Relaxed structures from a DFT study of one Ti atom on free-standing pristine monolayer GaSe

They can include metastable forms and reference structures, such as a clean host or a free molecule. Learned potentials proposed many of the starting structures, and made any amorphous part.

A slab (Ga32Se32Ti), relaxed in r2SCAN+rVV10:
65
Lattice="15.0029 0 0 -7.5014 12.9929 0 0 0 19" pbc="T T F"
Se 2.008 1.008 6.74
Se 12.994 1.009 6.741
Se -0.001 4.487 6.737
Se 7.5 4.342 7.043
Se 5.636 7.577 7.047
Se 9.364 7.577 7.048
Se -0.001 10.826 7.039
Se 5.617 1.088 7.122
Se 9.385 1.089 7.124
Se -1.88 7.57 7.114
Se 1.877 7.571 7.113
Se -3.766 10.834 7.129
Se 3.764 10.835 7.131
Se 3.732 4.316 7.152
Se 11.269 4.316 7.154
Se 7.5 10.86 7.169
Ga 0.001 2.173 7.538
Ga 3.658 2.106 8.221
Ga 11.345 2.106 8.224
Ga 7.5 2.198 8.231
Ga -1.784 5.365 8.213
Ga 1.782 5.366 8.211
Ga 5.643 5.425 8.235
Ga 9.357 5.424 8.237
Ga -3.779 8.646 8.234
Ga 3.776 8.646 8.234
Ga 7.5 8.645 8.242
Ga -0.001 8.685 8.238
Ga -1.853 11.896 8.243
Ga 1.85 11.896 8.245
Ga -5.624 12.028 8.23
Ga 5.622 12.03 8.232
Ga -0.009 2.086 9.893
Ga 7.499 2.191 10.64
Ga -3.773 8.642 10.644
Ga 3.769 8.642 10.643
Ga 3.681 2.096 10.697
Ga 11.32 2.095 10.7
Ga -1.794 5.38 10.683
Ga 1.791 5.381 10.682
Ga 5.643 5.422 10.665
Ga 9.356 5.422 10.666
Ga 7.499 8.646 10.671
Ga -0.002 8.683 10.667
Ga -1.85 11.891 10.671
Ga 1.847 11.891 10.672
Ga -5.606 12.011 10.704
Ga 5.602 12.013 10.707
Se 5.654 1.091 11.779
Se 9.344 1.091 11.779
Se 3.726 4.315 11.751
Se 7.499 4.332 11.843
Se 11.273 4.315 11.752
Se -1.896 7.584 11.778
Se 1.893 7.584 11.778
Se 5.627 7.575 11.844
Se 9.372 7.576 11.845
Se -3.745 10.792 11.779
Se 3.742 10.791 11.779
Se 7.5 10.859 11.759
Se -0.002 10.819 11.869
Se -0.001 4.649 12.193
Se 2.205 0.897 12.254
Se 12.789 0.893 12.263
Ti -0.005 2.123 12.251

A slab (Ga32Se32Ti, net moment 2 μB), relaxed in r2SCAN+rVV10:
65
Lattice="15.0029 0 0 -7.5014 12.9929 0 0 0 19" pbc="T T F"
Se 1.887 1.091 6.193
Se 5.63 1.083 6.225
Se 9.37 1.083 6.225
Se 13.113 1.091 6.193
Se 3.752 4.337 6.225
Se 7.499 4.331 6.226
Se 11.247 4.337 6.225
Se -0.002 4.357 6.186
Se -1.877 7.58 6.212
Se 1.874 7.579 6.212
Se 5.623 7.576 6.226
Se 9.377 7.576 6.226
Se -3.729 10.815 6.185
Se -0.001 10.828 6.211
Se 3.726 10.815 6.185
Se 7.5 10.815 6.195
Ga -0.001 2.179 7.321
Ga -5.614 11.905 7.321
Ga 5.611 11.905 7.321
Ga 3.749 2.167 7.384
Ga 7.5 2.167 7.386
Ga 11.251 2.166 7.384
Ga -1.874 5.418 7.367
Ga 1.871 5.417 7.367
Ga 5.626 5.414 7.386
Ga 9.373 5.414 7.385
Ga -3.748 8.663 7.367
Ga -0.002 8.663 7.367
Ga 3.745 8.664 7.367
Ga 7.5 8.665 7.384
Ga -1.875 11.906 7.367
Ga 1.872 11.907 7.368
Ga -0.002 2.185 9.758
Ga 3.762 2.172 9.832
Ga 7.5 2.169 9.817
Ga 11.238 2.173 9.832
Ga -1.877 5.417 9.8
Ga 1.873 5.416 9.8
Ga 5.626 5.412 9.817
Ga 9.372 5.412 9.816
Ga 7.5 8.645 9.831
Ga -3.749 8.661 9.8
Ga -0.001 8.662 9.8
Ga 3.747 8.661 9.8
Ga -5.608 11.9 9.757
Ga -1.875 11.908 9.801
Ga 1.872 11.909 9.801
Ga 5.605 11.901 9.757
Se 1.809 1.045 10.983
Se 13.191 1.045 10.983
Se 5.631 1.076 10.974
Se 9.37 1.077 10.975
Se -0.002 4.326 10.959
Se 3.746 4.338 10.975
Se 7.499 4.332 10.982
Se 11.253 4.339 10.975
Se -1.877 7.579 10.962
Se 1.875 7.579 10.961
Se 5.616 7.578 10.975
Se 9.384 7.578 10.975
Se -3.756 10.83 10.96
Se -0.001 10.828 10.962
Se 3.753 10.83 10.96
Se 7.5 10.901 10.978
Ti 7.5 12.989 12.815

A slab (Ga32Se32Ti), relaxed in r2SCAN+rVV10:
65
Lattice="15.0029 0 0 -7.5014 12.9929 0 0 0 19" pbc="T T F"
Se 2.008 1.006 6.745
Se 12.992 1.006 6.745
Se -0.002 4.485 6.746
Se -0.002 10.828 7.046
Se 5.615 1.09 7.13
Se 9.385 1.09 7.129
Se 7.5 4.342 7.054
Se -1.878 7.568 7.129
Se 1.875 7.568 7.129
Se 5.634 7.574 7.053
Se 9.366 7.574 7.054
Se -3.763 10.832 7.13
Se 3.76 10.832 7.129
Se 3.727 4.319 7.165
Se 11.273 4.319 7.165
Se 7.5 10.854 7.165
Ga -0.002 2.165 7.542
Ga 3.656 2.107 8.229
Ga 11.345 2.107 8.229
Ga 7.5 2.197 8.24
Ga -1.779 5.362 8.229
Ga 1.776 5.362 8.228
Ga 5.642 5.424 8.246
Ga 9.358 5.424 8.246
Ga -3.78 8.646 8.24
Ga 3.777 8.646 8.24
Ga 7.5 8.643 8.245
Ga -0.002 8.689 8.249
Ga -1.854 11.897 8.25
Ga 1.851 11.898 8.25
Ga -5.623 12.022 8.229
Ga 5.62 12.021 8.228
Ga -0.002 2.165 9.898
Ga 7.5 2.192 10.65
Ga -3.775 8.649 10.65
Ga 3.772 8.649 10.65
Ga 3.677 2.101 10.703
Ga 11.323 2.101 10.703
Ga -1.786 5.385 10.703
Ga 1.783 5.384 10.702
Ga 5.641 5.424 10.675
Ga 9.358 5.424 10.675
Ga 7.5 8.642 10.675
Ga -0.002 8.691 10.677
Ga -1.852 11.896 10.678
Ga 1.849 11.897 10.678
Ga -5.609 12.005 10.703
Ga 5.605 12.005 10.702
Se 5.651 1.095 11.786
Se 9.349 1.095 11.787
Se 3.725 4.317 11.762
Se 11.275 4.317 11.762
Se -1.9 7.597 11.787
Se 1.897 7.597 11.786
Se -3.749 10.8 11.786
Se 3.746 10.8 11.786
Se 7.5 10.856 11.762
Se 7.5 4.334 11.851
Se 5.627 7.578 11.852
Se 9.373 7.578 11.851
Se -0.002 10.828 11.876
Se 2.187 0.902 12.244
Se 12.813 0.902 12.245
Se -0.001 4.693 12.242
Ti -0.001 2.166 12.255

A slab (Ga32Se32Ti, net moment 2 μB), relaxed in r2SCAN+rVV10:
65
Lattice="15.0029 0 0 -7.5014 12.9929 0 0 0 19" pbc="T T F"
Se 1.874 1.036 6.195
Se 5.647 1.037 6.186
Se 13.103 1.037 6.186
Se 9.375 1.05 6.213
Se -0.014 4.306 6.195
Se 3.762 4.306 6.195
Se 7.505 4.298 6.226
Se 11.246 4.298 6.226
Se 9.375 7.546 6.226
Se -1.879 7.551 6.226
Se 1.874 7.573 6.187
Se 5.627 7.551 6.226
Se -3.75 10.79 6.227
Se -0.002 10.795 6.213
Se 3.749 10.795 6.213
Se 7.498 10.79 6.227
Ga -0.014 2.126 7.322
Ga 3.762 2.126 7.322
Ga 1.874 5.395 7.322
Ga 7.501 2.129 7.368
Ga 11.249 2.129 7.368
Ga -1.876 5.381 7.386
Ga 5.624 5.381 7.386
Ga 9.375 5.382 7.386
Ga -3.753 8.628 7.386
Ga 0.001 8.633 7.368
Ga 3.746 8.633 7.368
Ga 7.501 8.628 7.386
Ga -5.628 11.879 7.385
Ga -1.873 11.878 7.368
Ga 1.874 11.878 7.368
Ga 5.62 11.878 7.368
Ga -0.021 2.123 9.758
Ga 3.769 2.123 9.758
Ga 7.502 2.131 9.801
Ga 11.248 2.131 9.802
Ga -1.89 5.388 9.834
Ga 1.874 5.402 9.758
Ga 5.638 5.388 9.834
Ga 9.375 5.384 9.817
Ga -3.755 8.627 9.817
Ga -0.001 8.631 9.801
Ga 3.748 8.632 9.801
Ga 7.503 8.627 9.817
Ga -5.628 11.86 9.832
Ga -1.874 11.877 9.801
Ga 1.874 11.877 9.801
Ga 5.621 11.877 9.801
Se 1.874 1.122 10.979
Se 5.621 1.052 10.961
Se 9.375 1.05 10.963
Se 13.13 1.052 10.961
Se 0.064 4.26 10.984
Se 3.684 4.26 10.984
Se 7.505 4.291 10.976
Se 11.245 4.292 10.976
Se 1.874 7.541 10.961
Se 9.375 7.546 10.983
Se -1.874 7.554 10.976
Se 5.622 7.554 10.976
Se -3.744 10.793 10.975
Se -0.002 10.794 10.963
Se 3.75 10.794 10.963
Se 7.492 10.793 10.975
Ti 1.873 3.208 12.814

A slab (Ga32Se32Ti, net moment 2 μB), relaxed in r2SCAN+rVV10:
65
Lattice="15.0029 0 0 -7.5014 12.9929 0 0 0 19" pbc="T T F"
Se 1.884 1.135 6.317
Se 13.116 1.135 6.317
Se -3.698 10.79 6.278
Se 3.695 10.79 6.278
Se 5.63 1.107 6.4
Se 9.369 1.107 6.4
Se -0.001 4.343 6.417
Se 3.775 4.375 6.434
Se 7.5 4.372 6.422
Se 11.225 4.375 6.435
Se -1.883 7.571 6.393
Se 1.88 7.571 6.393
Se -0.002 10.821 6.37
Se 7.5 10.846 6.373
Se 5.704 7.664 6.619
Se 9.296 7.664 6.619
Ga -5.551 11.93 7.418
Ga 5.547 11.93 7.418
Ga -0.001 2.155 7.515
Ga 3.734 2.18 7.521
Ga 11.266 2.179 7.521
Ga -0.002 8.655 7.541
Ga -1.887 11.9 7.505
Ga 1.884 11.9 7.505
Ga 7.5 2.202 7.564
Ga -1.879 5.428 7.576
Ga 1.876 5.428 7.576
Ga 5.648 5.437 7.634
Ga 9.351 5.437 7.634
Ga -3.717 8.696 7.584
Ga 3.714 8.696 7.583
Ga 7.5 8.872 7.867
Ga -5.648 11.711 9.821
Ga 5.646 11.711 9.821
Ga -1.886 11.887 9.935
Ga 1.883 11.887 9.935
Ga -0.001 2.182 9.954
Ga 3.789 2.158 9.962
Ga 7.5 2.199 9.997
Ga 11.211 2.158 9.962
Ga -1.881 5.415 10.006
Ga 1.878 5.415 10.006
Ga -0.002 8.644 9.978
Ga -3.717 8.668 10.015
Ga 3.714 8.668 10.015
Ga 5.644 5.435 10.054
Ga 9.356 5.435 10.055
Ga 7.5 9.071 10.408
Se 5.627 1.06 11.122
Se 9.373 1.06 11.122
Se -0.001 4.31 11.148
Se -3.742 10.849 11.125
Se -0.001 10.828 11.097
Se 3.739 10.849 11.125
Se 1.828 1.037 11.166
Se 13.172 1.037 11.167
Se 3.737 4.298 11.165
Se 7.5 4.328 11.224
Se 11.263 4.298 11.165
Se -1.855 7.57 11.173
Se 1.852 7.57 11.173
Se 5.584 7.607 11.185
Se 9.416 7.607 11.185
Ti 7.5 12.143 11.512
Se 7.5 10.187 12.722

A slab (Ga32Se32Ti), relaxed in r2SCAN+rVV10:
65
Lattice="15.0029 0 0 -7.5014 12.9929 0 0 0 19" pbc="T T F"
Se 2.079 1.212 6.757
Se 12.927 1.212 6.76
Se 5.661 1.102 7.312
Se 9.344 1.101 7.312
Se 3.795 4.419 7.283
Se 7.503 4.387 7.317
Se 11.211 4.419 7.283
Se -1.881 7.608 7.336
Se 1.884 7.607 7.335
Se 0.001 10.824 7.301
Se 5.663 7.664 7.402
Se 9.343 7.664 7.401
Se -3.775 10.879 7.425
Se 3.778 10.878 7.424
Se 0.002 4.18 7.457
Se 7.504 10.963 7.729
Ga 0.003 1.61 8.149
Ga 3.693 2.196 8.304
Ga 11.311 2.195 8.305
Ga -1.864 5.399 8.439
Ga 1.868 5.4 8.439
Ga -5.549 12.334 8.396
Ga 5.552 12.332 8.396
Ga 7.503 2.216 8.467
Ga 5.643 5.463 8.5
Ga 9.363 5.463 8.499
Ga -3.751 8.687 8.538
Ga 0.002 8.673 8.486
Ga 3.754 8.686 8.538
Ga -1.843 11.931 8.47
Ga 1.847 11.93 8.47
Ga 7.503 8.687 8.665
Ti 7.505 12.775 10.109
Ga 3.666 2.105 10.776
Ga 11.337 2.106 10.777
Ga 0 2.244 10.775
Ga 7.502 2.186 10.887
Ga -1.911 5.414 10.856
Ga 1.915 5.415 10.856
Ga 5.63 5.389 10.931
Ga 9.376 5.39 10.93
Ga 0.001 8.646 10.926
Ga -1.819 11.902 10.897
Ga 1.822 11.903 10.897
Ga -3.722 8.582 10.967
Ga 3.727 8.585 10.967
Ga -5.438 11.716 11.037
Ga 5.44 11.72 11.035
Ga 7.503 8.61 11.086
Se 5.586 1.097 11.984
Se 9.418 1.097 11.985
Se 0.002 4.312 11.959
Se 3.736 4.252 12.004
Se 11.269 4.252 12.004
Se 1.855 1.015 12.055
Se 13.147 1.019 12.057
Se 7.503 4.314 12.099
Se -1.842 7.521 12.107
Se 1.846 7.522 12.107
Se 0.001 10.814 12.11
Se 5.587 7.518 12.167
Se 9.419 7.518 12.166
Se -3.605 10.74 12.161
Se 3.609 10.743 12.161
Se 7.5 10.765 12.243

A slab (Ga32Se32Ti), relaxed in r2SCAN+rVV10:
65
Lattice="15.0029 0 0 -7.5014 12.9929 0 0 0 19" pbc="T T F"
Se 7.355 10.745 6.773
Se 1.914 1.207 6.906
Se -3.621 10.8 6.903
Se 9.374 1.087 7.108
Se 3.747 4.327 7.137
Se 7.502 4.329 7.108
Se 11.241 4.326 7.103
Se 5.591 7.54 7.134
Se 1.856 7.569 7.112
Se -0.005 10.828 7.136
Se 3.697 10.819 7.135
Se 5.629 1.086 7.168
Se 13.123 1.079 7.173
Se -0.015 4.309 7.162
Se -1.902 7.579 7.161
Se 9.37 7.58 7.172
Ga -5.5 11.98 7.936
Ga 7.446 8.705 8.18
Ga 5.635 11.843 8.179
Ga 0.07 2.107 8.275
Ga 3.716 2.157 8.275
Ga 7.518 2.177 8.286
Ga 11.231 2.177 8.286
Ga -1.901 5.4 8.29
Ga 1.866 5.413 8.286
Ga 5.627 5.383 8.289
Ga 9.375 5.393 8.286
Ga 3.723 8.647 8.286
Ga -0.007 8.656 8.285
Ga -3.767 8.754 8.273
Ga -1.9 11.885 8.275
Ga 1.848 11.928 8.29
Ti 7.804 11.003 9.5
Ga 0.07 2.108 10.727
Ga 3.715 2.158 10.726
Ga 7.518 2.177 10.714
Ga 11.232 2.177 10.714
Ga -1.901 5.401 10.71
Ga 1.866 5.413 10.715
Ga 5.627 5.384 10.71
Ga 9.375 5.393 10.714
Ga 3.722 8.647 10.714
Ga -0.007 8.656 10.714
Ga -3.768 8.754 10.725
Ga -1.901 11.886 10.725
Ga 1.848 11.929 10.711
Ga 7.446 8.705 10.821
Ga 5.635 11.843 10.82
Ga -5.503 11.986 11.064
Se 5.629 1.086 11.832
Se 13.123 1.079 11.828
Se -0.015 4.311 11.839
Se -1.904 7.58 11.839
Se 9.37 7.58 11.827
Se 9.374 1.087 11.892
Se 3.747 4.328 11.864
Se 7.502 4.329 11.892
Se 11.241 4.327 11.897
Se 5.591 7.54 11.866
Se 1.856 7.57 11.888
Se -0.006 10.828 11.864
Se 3.698 10.819 11.865
Se 1.914 1.21 12.097
Se -3.625 10.801 12.094
Se 7.356 10.745 12.227

A slab (Ga32Se32Ti, net moment 4 μB), relaxed in r2SCAN+rVV10:
65
Lattice="15.0029 0 0 -7.5014 12.9929 0 0 0 19" pbc="T T F"
Se -3.525 10.689 6.798
Se 1.888 1.15 6.926
Se 7.416 10.772 6.921
Se 9.397 1.083 7.047
Se 7.507 4.319 7.015
Se 11.254 4.298 7.042
Se -1.853 7.544 6.996
Se 1.882 7.565 7.001
Se 0.03 10.812 6.999
Se 13.163 1.048 7.101
Se 5.612 1.094 7.08
Se 3.762 4.305 7.084
Se 0 4.425 7.054
Se 5.638 7.564 7.074
Se 9.355 7.573 7.068
Se 3.658 10.769 7.057
Ga -5.264 11.678 8.062
Ga 11.271 2.146 8.24
Ga 7.514 2.172 8.2
Ga 0.085 2.363 8.18
Ga -1.924 5.434 8.216
Ga 5.649 5.391 8.209
Ga 9.37 5.388 8.196
Ga 1.928 5.45 8.225
Ga -3.714 8.62 8.151
Ga 0.011 8.646 8.178
Ga 3.735 8.585 8.222
Ga 7.491 8.712 8.236
Ga 5.485 11.73 8.187
Ga -1.83 11.887 8.157
Ga 1.823 11.926 8.22
Ga 3.692 2.129 8.258
Ti -7.297 12.876 8.691
Ga 7.514 2.171 10.629
Ga -1.899 5.42 10.635
Ga 1.881 5.42 10.65
Ga 5.64 5.402 10.632
Ga 9.373 5.392 10.626
Ga 3.734 8.632 10.648
Ga -3.782 8.719 10.586
Ga -0.011 8.658 10.616
Ga -1.945 11.898 10.591
Ga 1.839 11.915 10.639
Ga 3.686 2.137 10.722
Ga 11.276 2.146 10.673
Ga 7.491 8.722 10.696
Ga 5.79 11.886 10.75
Ga 0.121 1.961 10.751
Ga -5.972 12.139 10.816
Se -0.013 4.291 11.697
Se 9.391 7.572 11.745
Se 3.746 10.831 11.716
Se -3.883 10.898 11.676
Se 5.641 1.063 11.752
Se 9.377 1.077 11.804
Se 3.765 4.349 11.792
Se 7.508 4.323 11.807
Se 11.25 4.325 11.802
Se -1.907 7.61 11.756
Se 1.846 7.582 11.81
Se 5.618 7.558 11.785
Se -0.053 10.823 11.761
Se 13.118 1.072 11.89
Se 7.41 10.687 12.142
Se 1.966 1.239 12.202

A slab (Ga32Se32Ti, net moment 2 μB), relaxed in r2SCAN+rVV10:
65
Lattice="15.0029 0 0 -7.5014 12.9929 0 0 0 19" pbc="T T F"
Se 7.499 10.182 6.278
Ti 7.499 12.138 7.488
Se 1.828 1.032 7.833
Se 13.172 1.033 7.834
Se -0.001 4.306 7.85
Se 3.737 4.295 7.833
Se 7.5 4.324 7.775
Se 11.263 4.295 7.833
Se -1.855 7.567 7.826
Se 1.852 7.567 7.826
Se 5.584 7.604 7.813
Se 9.416 7.605 7.813
Se 5.627 1.056 7.876
Se 9.373 1.056 7.876
Se -3.742 10.845 7.874
Se -0.001 10.825 7.901
Se 3.739 10.845 7.874
Ga 7.5 9.065 8.593
Ga 5.644 5.432 8.944
Ga 9.356 5.432 8.944
Ga -0.001 2.179 9.044
Ga 3.789 2.155 9.036
Ga 7.5 2.195 9.001
Ga 11.21 2.155 9.036
Ga -1.88 5.412 8.993
Ga 1.877 5.412 8.992
Ga -0.001 8.642 9.021
Ga -3.717 8.664 8.984
Ga 3.714 8.664 8.984
Ga -1.886 11.884 9.064
Ga 1.883 11.884 9.064
Ga -5.649 11.707 9.178
Ga 5.645 11.707 9.179
Ga 7.5 8.87 11.134
Ga 7.5 2.199 11.434
Ga -1.878 5.425 11.423
Ga 1.876 5.425 11.423
Ga 5.648 5.434 11.364
Ga 9.352 5.434 11.364
Ga -3.717 8.694 11.416
Ga 3.714 8.694 11.416
Ga -0.001 2.152 11.484
Ga 3.734 2.177 11.477
Ga 11.266 2.177 11.477
Ga -0.001 8.653 11.458
Ga -1.887 11.897 11.494
Ga 1.884 11.897 11.494
Ga -5.551 11.927 11.582
Ga 5.547 11.927 11.582
Se 5.704 7.661 12.381
Se 9.296 7.661 12.381
Se 5.63 1.105 12.598
Se 9.369 1.105 12.599
Se -0.001 4.34 12.582
Se 3.775 4.373 12.564
Se 7.5 4.369 12.576
Se 11.225 4.373 12.564
Se -1.883 7.568 12.605
Se 1.88 7.568 12.605
Se -0.001 10.818 12.629
Se 7.5 10.844 12.628
Se 1.884 1.133 12.682
Se 13.116 1.133 12.682
Se -3.698 10.787 12.722
Se 3.695 10.787 12.722

A slab (Ga32Se32Ti), relaxed in r2SCAN+rVV10:
65
Lattice="15.0029 0 0 -7.5014 12.9929 0 0 0 19" pbc="T T F"
Se 1.985 1.216 6.945
Se 1.734 7.463 6.944
Se 3.536 10.703 6.867
Se 7.65 10.876 6.941
Se 5.705 1.121 7.03
Se 7.551 4.338 7.03
Se 3.793 4.386 7.015
Se -1.885 7.541 7.018
Se 9.434 7.529 6.952
Se 5.623 7.619 6.994
Se -3.634 10.828 6.978
Se -0.006 10.835 7.035
Se 11.3 4.237 7.104
Se -0.012 4.265 7.113
Se 9.478 1.077 7.152
Se 13.225 0.864 7.338
Ga -5.459 11.999 7.985
Ga 3.59 8.527 8.071
Ga -3.752 8.644 8.145
Ga 7.575 8.708 8.074
Ga 0.062 2.114 8.24
Ga 3.838 2.23 8.173
Ga 7.57 2.19 8.219
Ga -1.885 5.397 8.234
Ga 1.874 5.373 8.196
Ga 9.43 5.405 8.19
Ga 5.676 5.456 8.162
Ga -0.04 8.654 8.171
Ga 1.876 11.868 8.221
Ga -1.826 11.951 8.185
Ga 11.386 2.09 8.351
Ga 5.144 10.649 8.684
Ti 6.991 12.272 9.078
Ga 3.748 8.725 10.544
Ga 7.504 8.756 10.492
Ga -5.546 12.058 10.513
Ga 3.802 2.245 10.611
Ga 7.528 2.22 10.646
Ga 1.892 5.449 10.616
Ga 5.658 5.475 10.589
Ga 9.38 5.491 10.624
Ga -3.767 8.682 10.576
Ga -0.017 8.68 10.606
Ga -1.874 11.971 10.605
Ga 0.007 2.154 10.735
Ga -1.887 5.448 10.662
Ga 1.822 11.909 10.672
Ga 11.286 2.258 10.779
Ga 5.177 12.211 10.872
Se 7.469 11.002 11.519
Se 1.869 7.612 11.746
Se 5.643 7.683 11.677
Se 9.349 7.673 11.748
Se -3.781 10.876 11.691
Se 1.968 1.135 11.816
Se 5.646 1.131 11.787
Se 9.368 1.099 11.822
Se 0.024 4.371 11.782
Se 3.789 4.405 11.771
Se 7.511 4.398 11.785
Se -1.893 7.631 11.777
Se -0.068 10.838 11.792
Se 11.223 4.447 11.861
Se 3.572 10.769 11.981
Se 13.122 1.324 12.133

A slab (Ga32Se32Ti, net moment 2 μB), relaxed in r2SCAN+rVV10:
65
Lattice="15.0029 0 0 -7.5014 12.9929 0 0 0 19" pbc="T T F"
Se 2.075 1.21 6.754
Se 12.923 1.206 6.758
Se 5.658 1.1 7.31
Se 9.341 1.1 7.309
Se 3.792 4.418 7.282
Se 7.5 4.385 7.316
Se 11.208 4.417 7.282
Se -1.885 7.606 7.335
Se 1.881 7.605 7.334
Se -0.002 10.822 7.298
Se 5.662 7.664 7.402
Se 9.338 7.664 7.403
Se -3.778 10.876 7.422
Se 3.775 10.875 7.423
Se -0.002 4.178 7.456
Se 7.502 10.964 7.733
Ga -0.001 1.605 8.146
Ga 3.689 2.194 8.302
Ga 11.309 2.193 8.303
Ga -1.868 5.397 8.438
Ga 1.865 5.397 8.437
Ga -5.547 12.334 8.396
Ga 5.547 12.328 8.397
Ga 7.5 2.214 8.465
Ga 5.641 5.462 8.499
Ga 9.36 5.462 8.499
Ga -3.754 8.686 8.537
Ga -0.002 8.672 8.484
Ga 3.751 8.684 8.537
Ga -1.846 11.929 8.468
Ga 1.843 11.929 8.467
Ga 7.5 8.687 8.67
Ti 7.504 12.774 10.109
Ga 3.665 2.104 10.775
Ga 11.335 2.104 10.776
Ga 0.002 2.244 10.77
Ga 7.5 2.184 10.884
Ga -1.914 5.412 10.855
Ga 1.912 5.413 10.855
Ga 5.627 5.388 10.93
Ga 9.373 5.388 10.93
Ga -0.002 8.645 10.924
Ga -1.823 11.901 10.895
Ga 1.818 11.902 10.894
Ga -3.726 8.582 10.966
Ga 3.723 8.581 10.965
Ga -5.442 11.716 11.039
Ga 5.439 11.72 11.037
Ga 7.499 8.61 11.09
Se 5.585 1.095 11.982
Se 9.416 1.095 11.983
Se -0.001 4.31 11.958
Se 3.734 4.251 12.003
Se 11.266 4.251 12.004
Se 1.855 1.016 12.055
Se 13.148 1.018 12.053
Se 7.5 4.312 12.098
Se -1.845 7.52 12.105
Se 1.842 7.52 12.105
Se -0.002 10.813 12.107
Se 5.582 7.516 12.168
Se 9.416 7.517 12.167
Se -3.609 10.738 12.16
Se 3.606 10.739 12.156
Se 7.495 10.765 12.246

A slab (Ga32Se32Ti, net moment 2 μB), relaxed in r2SCAN+rVV10:
65
Lattice="15.0029 0 0 -7.5014 12.9929 0 0 0 19" pbc="T T F"
Se 7.141 10.646 5.923
Se 5.369 7.394 7.298
Se 9.355 1.089 7.62
Se 9.305 7.656 7.588
Se 3.798 10.829 7.625
Se 5.571 1.076 7.732
Se 3.678 4.262 7.732
Se 7.472 4.315 7.656
Se -0.049 4.353 7.667
Se 11.198 4.39 7.681
Se 1.778 7.583 7.661
Se -1.993 7.655 7.729
Ga 7.199 8.943 7.655
Se -0.047 10.866 7.708
Se 13.166 1.091 7.765
Ti 6.214 11.625 7.846
Se 1.798 0.969 7.862
Se -3.963 10.921 7.904
Ga 3.753 8.628 8.7
Ga 7.481 2.153 8.832
Ga 11.194 2.186 8.796
Ga 1.814 5.428 8.835
Ga 5.59 5.427 8.764
Ga -1.914 5.463 8.834
Ga 9.283 5.498 8.807
Ga -0.063 8.696 8.842
Ga 1.906 11.93 8.802
Ga 3.7 2.118 8.936
Ga 0.011 2.238 8.915
Ga -3.887 8.725 8.919
Ga -1.941 11.92 8.919
Ga -5.876 11.887 9.21
Ga 7.176 10.281 9.739
Ga 11.254 2.177 11.216
Ga 5.666 5.52 11.204
Ga 9.359 5.489 11.246
Ga 3.827 8.672 11.155
Ga 1.928 11.943 11.228
Ga 0.055 2.241 11.343
Ga 7.515 2.18 11.263
Ga -1.867 5.461 11.263
Ga 1.861 5.454 11.263
Ga 0.01 8.706 11.264
Ga -1.85 11.937 11.348
Ga 3.762 2.214 11.36
Ga -3.768 8.711 11.359
Ga 5.888 11.753 11.355
Ga 7.606 8.953 11.704
Ga -5.587 12.019 11.663
Se 13.147 1.036 12.285
Se 3.823 10.827 12.316
Se 9.406 1.105 12.41
Se 3.798 4.442 12.386
Se 7.497 4.372 12.373
Se 11.241 4.353 12.367
Se -1.855 7.614 12.438
Se 1.929 7.64 12.355
Se 5.65 7.642 12.443
Se 0.078 10.865 12.43
Se 5.663 1.129 12.479
Se -0.014 4.408 12.477
Se 9.417 7.581 12.561
Se -3.642 10.834 12.606
Se 1.907 1.284 12.654
Se 7.607 11.031 13.077
